Relaxed structures from a DFT study of Mg on In's site in free-standing monolayer InSe

They can include metastable forms and reference structures, such as a clean host or a free molecule. Learned potentials proposed many of the starting structures, and made any amorphous part.

A slab (In71MgSe72, charge +2, net moment 1 μB), relaxed in r2SCAN+rVV10:
144
Lattice="24.0428 0 0 -12.0214 20.8217 0 0 0 21" pbc="T T F"
Se 4.017 2.318 7.8
Se 8.01 2.308 7.801
Se 12.022 2.302 7.802
Se 16.032 2.308 7.799
Se 20.025 2.318 7.8
Se 0 2.496 7.808
Se -2.01 5.778 7.822
Se 2.01 5.778 7.822
Se 6.005 5.782 7.8
Se 10.011 5.779 7.834
Se 14.034 5.78 7.827
Se 18.035 5.782 7.795
Se -4.015 9.249 7.789
Se 0.002 9.235 7.825
Se 4.012 9.251 7.784
Se 8.007 9.259 7.799
Se 12.023 9.263 7.825
Se 16.033 9.256 7.789
Se -6.018 12.719 7.788
Se 2.016 12.718 7.843
Se 6.014 12.721 7.783
Se 10.016 12.728 7.798
Se 14.025 12.726 7.794
Se -8.021 16.19 7.821
Se -4.022 16.204 7.823
Se 0.002 16.207 7.842
Se 4.022 16.202 7.814
Se 8.02 16.191 7.821
Se 12.021 16.181 7.799
Se -9.859 19.572 7.806
Se 9.858 19.571 7.806
Se -6.012 19.671 7.821
Se -2.003 19.668 7.783
Se 2.004 19.667 7.783
Se 6.011 19.67 7.822
Se -2.013 12.719 7.857
In -0.001 -0.002 8.109
In 8.036 -0.002 9.084
In 16.007 -0.001 9.083
In 10.019 3.45 9.074
In 6.033 3.483 9.086
In 14.026 3.453 9.073
In 18.008 3.484 9.086
In 0 6.924 9.104
In 12.025 6.943 9.068
In 4.018 6.958 9.084
In 7.997 6.952 9.074
In 16.045 6.953 9.074
In 20.02 6.952 9.084
In -6.011 10.41 9.075
In -2.016 10.379 9.08
In 2.018 10.386 9.081
In 6.002 10.417 9.075
In 10.004 10.418 9.073
In 14.043 10.417 9.073
In -4.041 13.886 9.08
In 0.007 13.885 9.076
In 4.038 13.887 9.081
In 8.005 13.861 9.083
In 12.022 13.852 9.085
In 16.031 13.861 9.083
In -6.023 17.357 9.103
In -2.018 17.374 9.081
In 2.024 17.373 9.081
In 6.018 17.354 9.103
In 0.002 20.807 9.075
In 4.095 0.066 9.151
In 19.946 0.065 9.152
In 2.106 3.512 9.152
In 21.936 3.511 9.152
In 10.031 17.238 9.151
In 14.01 17.239 9.151
In 4.042 0.024 11.932
In 20 0.024 11.932
In 2.043 3.486 11.933
In 6.023 3.477 11.878
In 10.019 3.45 11.862
In 14.026 3.453 11.861
In 18.018 3.478 11.878
In 21.998 3.485 11.933
In 0 6.925 11.888
In 12.025 6.943 11.862
In 4.017 6.958 11.87
In 7.998 6.951 11.862
In 16.044 6.952 11.861
In 20.022 6.952 11.869
In -6.012 10.41 11.86
In -2.017 10.38 11.87
In 2.019 10.387 11.869
In 6.003 10.417 11.861
In 10.004 10.419 11.861
In 14.043 10.418 11.861
In -4.04 13.885 11.869
In 0.007 13.885 11.872
In 4.037 13.886 11.868
In 8.004 13.862 11.868
In 12.022 13.863 11.877
In 16.032 13.862 11.868
In 10.022 17.306 11.932
In 14.018 17.306 11.931
In -6.023 17.357 11.887
In -2.016 17.374 11.869
In 2.023 17.373 11.868
In 6.017 17.354 11.887
In -3.986 20.818 11.869
In 0.002 20.808 11.861
In 3.987 20.819 11.869
Mg -12.022 20.82 13.028
Se 8.019 2.31 13.144
Se 12.023 2.303 13.13
Se 16.024 2.31 13.145
Se 6.012 5.788 13.145
Se 10.013 5.781 13.099
Se 14.032 5.781 13.105
Se 18.028 5.788 13.149
Se 0.002 9.251 13.134
Se 8.008 9.259 13.133
Se 12.023 9.261 13.106
Se 16.032 9.256 13.143
Se -2.012 12.719 13.091
Se 2.015 12.719 13.105
Se 10.014 12.72 13.145
Se 14.027 12.718 13.148
Se -4.008 16.196 13.135
Se 0.002 16.206 13.106
Se 4.007 16.194 13.144
Se 4.036 2.328 13.199
Se 20.005 2.329 13.199
Se 0 2.473 13.217
Se -2.025 5.812 13.161
Se 2.025 5.812 13.163
Se -4.021 9.255 13.153
Se 4.019 9.258 13.159
Se -6.016 12.711 13.153
Se 6.012 12.713 13.159
Se -8 16.16 13.161
Se 7.998 16.161 13.161
Se 12.021 16.159 13.198
Se -9.878 19.582 13.216
Se 9.878 19.583 13.217
Se -5.975 19.667 13.162
Se -1.994 19.67 13.159
Se 1.995 19.669 13.159
Se 5.974 19.665 13.161

A slab (In71MgSe72, charge +1), relaxed in r2SCAN+rVV10:
144
Lattice="24.0428 0 0 -12.0214 20.8217 0 0 0 21" pbc="T T F"
Se 4.023 2.323 7.805
Se 8.022 2.315 7.802
Se 12.022 2.312 7.797
Se 16.023 2.314 7.805
Se 20.021 2.323 7.807
Se 0 2.496 7.82
Se -2.008 5.788 7.827
Se 2.009 5.788 7.827
Se 6.015 5.79 7.802
Se 10.02 5.786 7.796
Se 14.023 5.785 7.796
Se 18.028 5.79 7.803
Se -4.005 9.261 7.795
Se 0.001 9.25 7.809
Se 4.006 9.262 7.796
Se 8.013 9.256 7.798
Se 12.022 9.253 7.796
Se 16.03 9.255 7.797
Se -6.004 12.723 7.794
Se -2.001 12.726 7.803
Se 2.004 12.726 7.805
Se 6.005 12.723 7.797
Se 10.015 12.719 7.805
Se 14.028 12.719 7.802
Se -8.013 16.189 7.827
Se -4.01 16.198 7.808
Se 0.001 16.194 7.805
Se 4.013 16.198 7.812
Se 8.013 16.188 7.83
Se 12.022 16.177 7.807
Se -9.86 19.574 7.817
Se 9.859 19.574 7.824
Se -6.004 19.668 7.826
Se -1.998 19.661 7.795
Se 1.999 19.661 7.797
Se 6.005 19.668 7.83
In 0 0 8.12
In 8.046 0.006 9.084
In 12.022 0.001 9.077
In 15.997 0.005 9.088
In 6.047 3.491 9.087
In 10.029 3.478 9.077
In 14.015 3.478 9.078
In 17.997 3.492 9.089
In 8.026 6.947 9.077
In 12.022 6.941 9.075
In 16.018 6.947 9.077
In 0.001 6.954 9.103
In 4.027 6.966 9.085
In 20.017 6.966 9.085
In -6.01 10.412 9.075
In -2.004 10.415 9.081
In 2.005 10.415 9.083
In 6.011 10.411 9.078
In 10.019 10.399 9.078
In 14.025 10.399 9.077
In 12.023 13.84 9.089
In -4.004 13.879 9.081
In 0.001 13.882 9.083
In 4.005 13.879 9.084
In 8.003 13.852 9.088
In 16.04 13.852 9.084
In -5.998 17.345 9.102
In 6.001 17.346 9.107
In -2 17.351 9.081
In 2 17.351 9.084
In 4.107 0.067 9.152
In 19.934 0.069 9.156
In 2.113 3.523 9.153
In 21.932 3.525 9.154
In 10.026 17.229 9.155
In 14.017 17.232 9.153
In 4.051 0.026 11.931
In 8.045 0.004 11.868
In 12.022 0.002 11.863
In 15.999 0.004 11.872
In 19.991 0.027 11.935
In 2.049 3.497 11.931
In 6.037 3.486 11.877
In 10.029 3.478 11.863
In 14.015 3.479 11.863
In 18.007 3.486 11.879
In 21.996 3.497 11.933
In 8.026 6.946 11.863
In 12.022 6.941 11.862
In 16.017 6.946 11.862
In 0 6.956 11.886
In 4.026 6.966 11.869
In 20.018 6.966 11.869
In -6.011 10.411 11.861
In -2.005 10.417 11.867
In 2.006 10.417 11.869
In 6.012 10.411 11.864
In 10.02 10.399 11.864
In 14.024 10.399 11.862
In -4.003 13.878 11.867
In 0.001 13.882 11.867
In 4.004 13.877 11.87
In 8.002 13.854 11.873
In 12.023 13.852 11.88
In 16.041 13.854 11.868
In -5.997 17.344 11.885
In 5.999 17.345 11.89
In 10.018 17.299 11.934
In 14.025 17.302 11.932
In -1.998 17.351 11.867
In 1.999 17.351 11.87
Mg 0.001 0.002 12.986
Se 8.029 2.317 13.143
Se 12.022 2.314 13.14
Se 16.015 2.318 13.145
Se 6.021 5.795 13.144
Se 10.022 5.787 13.142
Se 14.022 5.787 13.143
Se 18.023 5.796 13.144
Se -4.011 9.268 13.148
Se 0 9.267 13.149
Se 4.011 9.267 13.149
Se 8.015 9.255 13.141
Se 12.022 9.25 13.143
Se 16.03 9.255 13.139
Se -6.001 12.715 13.147
Se -2.002 12.726 13.144
Se 2.002 12.726 13.146
Se 10.014 12.711 13.145
Se 14.031 12.711 13.144
Se -3.996 16.189 13.148
Se 0 16.193 13.145
Se -1.991 19.663 13.148
Se 4.041 2.333 13.192
Se 20.003 2.335 13.196
Se 0.001 2.471 13.206
Se -2.023 5.822 13.156
Se 2.023 5.822 13.156
Se 6.002 12.715 13.151
Se -7.991 16.16 13.154
Se 3.997 16.189 13.151
Se 7.992 16.16 13.16
Se 12.023 16.157 13.195
Se -9.881 19.587 13.206
Se 9.883 19.587 13.205
Se -5.968 19.664 13.154
Se 1.99 19.663 13.15
Se 5.969 19.664 13.16

A slab (In71MgSe72, net moment 1 μB), relaxed in r2SCAN+rVV10:
144
Lattice="24.0428 0 0 -12.0214 20.8217 0 0 0 21" pbc="T T F"
Se 4.01 2.315 7.823
Se 8.015 2.314 7.819
Se 12.022 2.314 7.811
Se 16.029 2.313 7.82
Se 20.034 2.316 7.823
Se -2.004 5.79 7.819
Se 2.005 5.79 7.82
Se 6.011 5.785 7.819
Se 10.019 5.785 7.81
Se 14.026 5.784 7.81
Se 18.033 5.785 7.82
Se -4.006 9.258 7.812
Se 0.001 9.251 7.824
Se 4.008 9.258 7.812
Se 8.015 9.255 7.811
Se 12.022 9.254 7.81
Se 16.029 9.255 7.81
Se -6.007 12.723 7.812
Se -2.002 12.725 7.814
Se 2.004 12.725 7.814
Se 6.009 12.723 7.812
Se 10.018 12.725 7.82
Se 14.026 12.725 7.82
Se -8.01 16.192 7.82
Se -4.01 16.197 7.823
Se 0.001 16.194 7.814
Se 4.011 16.197 7.824
Se 8.009 16.191 7.819
Se 12.023 16.192 7.822
Se -6.005 19.663 7.819
Se -2 19.664 7.812
Se 2.002 19.664 7.812
Se 6.006 19.663 7.82
Se 0 2.331 7.935
Se -10.002 19.657 7.933
Se 10.004 19.658 7.936
In 4.06 0.023 9.137
In 8.023 -0.002 9.093
In 12.022 0.002 9.088
In 16.021 -0.002 9.094
In 19.983 0.024 9.137
In 2.051 3.504 9.136
In 6.016 3.474 9.097
In 10.022 3.473 9.088
In 14.023 3.473 9.088
In 18.028 3.474 9.099
In 21.992 3.505 9.137
In -4.008 6.95 9.094
In 0 6.94 9.104
In 4.011 6.95 9.093
In 8.018 6.943 9.088
In 12.022 6.941 9.086
In 16.026 6.943 9.088
In -6.011 10.411 9.088
In -2.004 10.413 9.092
In 2.006 10.413 9.092
In 6.012 10.411 9.088
In 10.019 10.408 9.089
In 14.026 10.408 9.088
In -8.007 13.876 9.093
In -4.006 13.88 9.092
In 0.001 13.882 9.091
In 4.007 13.879 9.093
In 8.009 13.875 9.095
In 12.022 13.876 9.099
In 10.012 17.293 9.133
In 14.031 17.295 9.137
In -6.011 17.353 9.104
In -2.001 17.352 9.092
In 2.002 17.352 9.092
In 6.012 17.353 9.106
In 0.001 0.001 9.152
In 4.043 0.013 11.914
In 12.023 0.002 11.872
In 20.004 0.014 11.913
In 2.032 3.494 11.913
In 6.015 3.474 11.884
In 10.022 3.473 11.872
In 14.023 3.473 11.873
In 18.03 3.473 11.886
In 22.014 3.494 11.913
In 0 6.94 11.891
In 8.019 6.943 11.872
In 12.022 6.941 11.871
In 16.026 6.943 11.873
In -4.008 6.952 11.88
In 4.011 6.953 11.879
In -6.011 10.411 11.872
In -2.004 10.414 11.877
In 2.006 10.414 11.877
In 6.013 10.411 11.873
In 10.019 10.408 11.873
In 14.026 10.407 11.873
In -8.005 13.874 11.879
In -4.005 13.879 11.876
In 0.001 13.882 11.876
In 4.007 13.879 11.877
In 8.007 13.875 11.88
In 12.023 13.879 11.886
In 10.013 17.317 11.909
In 14.032 17.318 11.914
In -6.011 17.352 11.891
In -1.999 17.352 11.876
In 2.001 17.352 11.877
In 6.013 17.353 11.893
In -3.995 20.819 11.879
In 3.998 20.819 11.88
Mg 0.002 0.001 12.338
Se 8.023 2.315 13.149
Se 12.022 2.315 13.149
Se 0.001 2.39 13.139
Se 6.016 5.791 13.15
Se 10.021 5.786 13.149
Se 14.024 5.786 13.149
Se 18.028 5.792 13.15
Se 8.016 9.255 13.149
Se 12.022 9.253 13.149
Se 16.029 9.255 13.149
Se 14.03 12.718 13.15
Se -9.95 19.629 13.139
Se 9.954 19.627 13.136
Se 4.028 2.325 13.189
Se 16.021 2.314 13.15
Se 20.019 2.325 13.19
Se -2.015 5.814 13.175
Se 2.016 5.814 13.173
Se -4.01 9.264 13.154
Se 0.001 9.262 13.151
Se 4.011 9.264 13.154
Se -6.004 12.718 13.153
Se -2.001 12.726 13.153
Se 2.003 12.726 13.153
Se 6.006 12.718 13.154
Se 10.015 12.718 13.15
Se -7.994 16.17 13.174
Se -4 16.192 13.151
Se 0.001 16.193 13.153
Se 4.002 16.192 13.152
Se 7.997 16.171 13.174
Se 12.022 16.175 13.189
Se -5.978 19.661 13.174
Se -1.993 19.664 13.153
Se 1.995 19.664 13.154
Se 5.981 19.662 13.174

A slab (In71MgSe72, charge +1), relaxed in HSE06:
144
Lattice="24.2335 0 0 -12.1167 20.9868 0 0 0 21" pbc="T T F"
Se 4.056 2.341 7.815
Se 8.085 2.333 7.809
Se 12.117 2.331 7.803
Se 16.149 2.333 7.809
Se 20.178 2.342 7.814
Se 0 2.506 7.803
Se -2.024 5.829 7.835
Se 2.024 5.828 7.836
Se 6.063 5.835 7.809
Se 10.099 5.831 7.802
Se 14.135 5.831 7.801
Se 18.171 5.835 7.809
Se -4.038 9.333 7.803
Se 0 9.32 7.817
Se 4.038 9.332 7.803
Se 8.077 9.328 7.803
Se 12.117 9.325 7.801
Se 16.157 9.328 7.803
Se -6.054 12.824 7.803
Se -2.019 12.826 7.81
Se 2.019 12.826 7.81
Se 6.054 12.824 7.803
Se 10.095 12.819 7.809
Se 14.139 12.819 7.809
Se -8.081 16.32 7.836
Se -4.045 16.327 7.817
Se 0 16.323 7.81
Se 4.045 16.327 7.816
Se 8.081 16.319 7.835
Se 12.117 16.304 7.814
Se -9.947 19.734 7.803
Se 9.946 19.734 7.801
Se -6.057 19.826 7.836
Se -2.016 19.818 7.803
Se 2.016 19.818 7.803
Se 6.057 19.826 7.836
In -0.001 0 8.041
In 8.107 0.006 9.07
In 12.117 0.002 9.061
In 16.127 0.006 9.071
In 4.129 0.066 9.137
In 20.104 0.067 9.136
In 2.123 3.543 9.137
In 6.096 3.52 9.073
In 10.109 3.505 9.062
In 14.126 3.505 9.062
In 18.138 3.52 9.073
In 22.111 3.544 9.137
In 0 7.006 9.089
In 4.058 7.018 9.07
In 8.09 7.002 9.062
In 12.117 6.996 9.059
In 16.144 7.002 9.062
In 20.176 7.018 9.07
In -6.059 10.493 9.061
In -2.02 10.497 9.067
In 2.02 10.496 9.066
In 6.059 10.493 9.061
In 10.098 10.48 9.061
In 14.136 10.481 9.062
In 12.117 13.948 9.074
In -4.037 13.989 9.067
In 0 13.992 9.066
In 4.037 13.989 9.066
In 8.068 13.963 9.07
In 16.165 13.964 9.07
In 10.11 17.377 9.135
In 14.124 17.378 9.137
In -6.05 17.484 9.089
In -2.016 17.489 9.067
In 2.017 17.489 9.066
In 6.05 17.484 9.089
In 4.076 0.023 11.931
In 8.106 0.005 11.869
In 12.117 0.002 11.861
In 16.129 0.004 11.869
In 20.161 0.024 11.931
In 2.055 3.517 11.932
In 6.084 3.513 11.877
In 10.107 3.505 11.862
In 14.127 3.505 11.862
In 18.15 3.513 11.877
In 22.179 3.517 11.931
In 0 7.008 11.886
In 4.056 7.017 11.869
In 8.089 7.001 11.862
In 12.117 6.996 11.86
In 16.145 7.001 11.862
In 20.178 7.018 11.869
In -6.059 10.493 11.861
In -2.021 10.498 11.867
In 2.021 10.498 11.866
In 6.06 10.493 11.861
In 10.099 10.482 11.862
In 14.135 10.482 11.862
In -4.036 13.988 11.867
In 0 13.992 11.865
In 4.036 13.988 11.866
In 8.068 13.966 11.869
In 12.117 13.962 11.877
In 16.166 13.966 11.869
In 10.1 17.447 11.929
In 14.135 17.446 11.932
In -6.047 17.483 11.886
In -2.014 17.489 11.867
In 2.015 17.489 11.867
In 6.049 17.483 11.885
Mg 0.003 -0.001 13.019
Se 8.091 2.335 13.122
Se 12.117 2.332 13.118
Se 16.143 2.335 13.122
Se 6.068 5.84 13.122
Se 10.101 5.832 13.119
Se 14.133 5.832 13.119
Se 18.166 5.84 13.122
Se -2.038 5.861 13.132
Se 2.038 5.861 13.132
Se -4.043 9.339 13.125
Se 0 9.338 13.126
Se 4.043 9.339 13.124
Se 8.078 9.328 13.117
Se 12.117 9.323 13.119
Se 16.156 9.328 13.118
Se -6.051 12.817 13.125
Se -2.018 12.826 13.121
Se 2.018 12.826 13.12
Se 6.051 12.817 13.124
Se 10.093 12.812 13.122
Se 14.141 12.812 13.122
Se -8.059 16.292 13.132
Se -4.03 16.318 13.126
Se 0.001 16.322 13.12
Se 4.031 16.318 13.125
Se 8.061 16.292 13.131
Se -6.021 19.821 13.132
Se -2.008 19.819 13.125
Se 2.009 19.819 13.125
Se 6.024 19.822 13.131
Se 4.07 2.35 13.166
Se 20.165 2.35 13.166
Se 0 2.485 13.199
Se 12.116 16.288 13.167
Se -9.962 19.743 13.199
Se 9.967 19.744 13.194

A slab (In71MgSe72, net moment 1 μB), relaxed in HSE06:
144
Lattice="24.2335 0 0 -12.1167 20.9868 0 0 0 21" pbc="T T F"
Se 4.041 2.333 7.841
Se 8.078 2.332 7.835
Se 12.117 2.332 7.829
Se 16.155 2.332 7.835
Se 20.193 2.333 7.842
Se -2.021 5.834 7.84
Se 2.021 5.835 7.837
Se 6.058 5.83 7.835
Se 10.098 5.83 7.828
Se 14.136 5.83 7.829
Se 18.175 5.83 7.836
Se -4.039 9.33 7.83
Se 0 9.324 7.839
Se 4.039 9.33 7.83
Se 8.078 9.328 7.829
Se 12.117 9.327 7.829
Se 16.156 9.327 7.829
Se -6.056 12.824 7.83
Se -2.019 12.825 7.832
Se 2.019 12.825 7.832
Se 6.056 12.824 7.83
Se 10.097 12.825 7.835
Se 14.137 12.825 7.835
Se -8.074 16.32 7.837
Se -4.041 16.325 7.839
Se 0 16.323 7.832
Se 4.041 16.325 7.839
Se 8.074 16.319 7.837
Se 12.117 16.321 7.84
Se -6.054 19.819 7.838
Se -2.017 19.82 7.829
Se 2.017 19.819 7.829
Se 6.054 19.82 7.838
Se 0 2.361 7.917
Se -10.071 19.806 7.918
Se 10.071 19.806 7.918
In 0.001 0 9.07
In 4.085 0.021 9.13
In 8.086 -0.001 9.089
In 12.117 0.001 9.084
In 16.147 -0.001 9.089
In 20.148 0.021 9.13
In 2.061 3.527 9.129
In 6.064 3.501 9.093
In 10.1 3.499 9.084
In 14.134 3.499 9.085
In 18.17 3.501 9.093
In 22.173 3.527 9.131
In -4.042 7.003 9.09
In 0.001 6.995 9.1
In 4.042 7.003 9.089
In 8.08 6.997 9.084
In 12.117 6.996 9.083
In 16.153 6.997 9.085
In -6.059 10.493 9.084
In -2.02 10.495 9.088
In 2.021 10.495 9.088
In 6.059 10.493 9.084
In 10.098 10.491 9.085
In 14.136 10.491 9.085
In -8.073 13.985 9.089
In -4.038 13.99 9.088
In 0 13.991 9.087
In 4.038 13.99 9.088
In 8.073 13.985 9.089
In 12.117 13.985 9.092
In 10.092 17.438 9.129
In 14.141 17.438 9.129
In -6.059 17.489 9.099
In -2.018 17.49 9.087
In 2.018 17.489 9.087
In 6.059 17.489 9.098
In 4.063 0.009 11.921
In 8.088 -0.002 11.889
In 12.117 0.001 11.883
In 16.146 -0.001 11.888
In 20.173 0.008 11.922
In 2.038 3.513 11.921
In 6.062 3.5 11.894
In 10.1 3.5 11.883
In 14.134 3.5 11.883
In 18.172 3.5 11.894
In 22.197 3.514 11.922
In -4.042 7.005 11.89
In 0 6.997 11.901
In 4.042 7.005 11.888
In 8.081 6.997 11.883
In 12.117 6.996 11.882
In 16.153 6.997 11.884
In -6.059 10.493 11.883
In -2.02 10.496 11.887
In 2.021 10.496 11.887
In 6.06 10.493 11.883
In 10.098 10.491 11.884
In 14.136 10.491 11.883
In -8.071 13.984 11.888
In -4.037 13.989 11.887
In 0 13.991 11.886
In 4.038 13.989 11.887
In 8.072 13.984 11.888
In 12.117 13.988 11.893
In -6.057 17.489 11.9
In -2.017 17.489 11.886
In 2.017 17.489 11.887
In 6.058 17.489 11.899
In 10.093 17.468 11.922
In 14.142 17.466 11.92
Mg 24.23 -0.001 12.372
Se 8.085 2.333 13.139
Se 12.117 2.333 13.137
Se 16.149 2.333 13.139
Se 0.001 2.407 13.145
Se 6.063 5.836 13.139
Se 10.099 5.831 13.137
Se 14.135 5.831 13.138
Se 18.171 5.836 13.14
Se -4.042 9.335 13.142
Se 0.001 9.335 13.141
Se 4.042 9.335 13.142
Se 8.079 9.327 13.138
Se 12.117 9.326 13.138
Se 16.155 9.328 13.138
Se -6.053 12.819 13.142
Se -2.018 12.826 13.141
Se 2.019 12.826 13.141
Se 6.054 12.819 13.142
Se 10.095 12.82 13.14
Se 14.14 12.82 13.139
Se -4.033 16.32 13.141
Se 0 16.322 13.141
Se 4.033 16.32 13.141
Se -10.032 19.784 13.143
Se -2.011 19.82 13.141
Se 2.012 19.82 13.142
Se 10.03 19.783 13.149
Se 4.055 2.341 13.172
Se 20.179 2.341 13.171
Se -2.03 5.855 13.158
Se 2.031 5.855 13.157
Se -8.061 16.301 13.157
Se 8.062 16.301 13.156
Se 12.117 16.306 13.169
Se -6.03 19.818 13.157
Se 6.031 19.818 13.156

A slab (In71MgSe72, charge -1), relaxed in r2SCAN+rVV10:
144
Lattice="24.0428 0 0 -12.0214 20.8217 0 0 0 21" pbc="T T F"
Se -0.002 2.26 7.798
Se 3.993 2.306 7.811
Se 8.008 2.315 7.784
Se 12.02 2.315 7.783
Se 16.032 2.315 7.783
Se 20.046 2.306 7.808
Se -2.002 5.773 7.794
Se 2.001 5.773 7.794
Se 6.008 5.779 7.783
Se 10.016 5.784 7.783
Se 14.024 5.784 7.782
Se 18.033 5.779 7.783
Se -4.008 9.252 7.781
Se -0.001 9.251 7.783
Se 4.006 9.252 7.781
Se 8.014 9.254 7.783
Se 12.02 9.255 7.783
Se 16.027 9.254 7.782
Se -6.014 12.727 7.781
Se -2.006 12.725 7.783
Se 2.004 12.725 7.783
Se 6.012 12.727 7.782
Se 10.02 12.728 7.784
Se 14.021 12.728 7.783
Se -8.025 16.203 7.796
Se -4.011 16.197 7.784
Se -0.001 16.196 7.784
Se 4.009 16.197 7.784
Se 8.022 16.202 7.794
Se 12.02 16.208 7.81
Se -10.065 19.691 7.796
Se -6.022 19.67 7.795
Se -2.007 19.666 7.782
Se 2.005 19.666 7.782
Se 6.021 19.669 7.795
Se 10.064 19.693 7.8
In 8.001 -0.001 9.059
In 12.021 -0.002 9.055
In 16.04 -0.001 9.058
In -1.96 3.44 9.073
In 1.956 3.441 9.073
In 5.993 3.461 9.064
In 10.01 3.467 9.057
In 14.03 3.467 9.056
In 18.047 3.461 9.064
In -4.001 6.931 9.057
In -0.001 6.931 9.063
In 3.999 6.931 9.058
In 8.007 6.937 9.056
In 12.021 6.941 9.056
In 16.034 6.938 9.055
In -6.01 10.413 9.054
In -2.004 10.407 9.056
In 2.002 10.407 9.056
In 6.008 10.412 9.054
In 10.017 10.418 9.057
In 14.024 10.419 9.056
In -8.02 13.892 9.058
In -4.012 13.884 9.057
In -0.001 13.882 9.056
In 4.01 13.884 9.057
In 8.018 13.893 9.059
In 12.021 13.899 9.065
In -10.024 17.407 9.074
In -6.02 17.357 9.065
In -2.009 17.353 9.057
In 2.007 17.354 9.057
In 6.019 17.356 9.065
In 10.019 17.406 9.073
In -8.066 20.796 9.074
In 8.062 20.798 9.075
In 0.001 0 9.361
In 8.008 -0.001 11.842
In 12.021 -0.002 11.839
In 16.035 -0.002 11.841
In 5.996 3.463 11.847
In 10.012 3.467 11.841
In 14.03 3.468 11.84
In 18.047 3.462 11.846
In -4.002 6.936 11.84
In -0.001 6.931 11.849
In 4.001 6.936 11.841
In 8.008 6.938 11.841
In 12.021 6.941 11.84
In 16.034 6.938 11.839
In -6.009 10.413 11.838
In -2.004 10.408 11.841
In 2.002 10.408 11.841
In 6.008 10.413 11.838
In 10.017 10.418 11.841
In 14.024 10.418 11.84
In -8.016 13.889 11.841
In -4.011 13.884 11.842
In -0.001 13.882 11.841
In 4.009 13.884 11.842
In 8.015 13.89 11.842
In 12.021 13.899 11.848
In -2.008 17.353 11.842
In 2.006 17.353 11.842
In -1.963 3.442 11.864
In 1.961 3.443 11.864
In -10.024 17.405 11.865
In -6.019 17.357 11.85
In 6.019 17.357 11.851
In 10.02 17.402 11.864
In -8.06 20.8 11.865
In 8.06 20.801 11.865
Mg 0.003 0.001 12.222
Se 4.004 2.313 13.12
Se 8.014 2.314 13.119
Se 12.021 2.314 13.112
Se 16.028 2.314 13.117
Se 20.037 2.314 13.122
Se -2.011 5.791 13.117
Se 2.01 5.791 13.117
Se 6.01 5.785 13.118
Se 10.017 5.785 13.114
Se 14.025 5.785 13.113
Se 18.032 5.785 13.117
Se -4.01 9.256 13.114
Se -0.001 9.257 13.117
Se 4.008 9.257 13.115
Se 8.013 9.255 13.112
Se 12.021 9.255 13.114
Se 16.028 9.254 13.111
Se -6.011 12.722 13.115
Se -2.004 12.724 13.113
Se 2.003 12.725 13.114
Se 6.009 12.722 13.115
Se 10.017 12.725 13.118
Se 14.025 12.724 13.119
Se -8.013 16.186 13.116
Se -4.005 16.193 13.118
Se -0.001 16.195 13.114
Se 4.004 16.194 13.118
Se 8.012 16.186 13.119
Se 12.02 16.198 13.122
Se -6.001 19.669 13.118
Se -2.001 19.666 13.115
Se 2.001 19.666 13.115
Se 6.001 19.668 13.118
Se -0.001 2.374 13.214
Se -9.965 19.635 13.219
Se 9.966 19.636 13.214
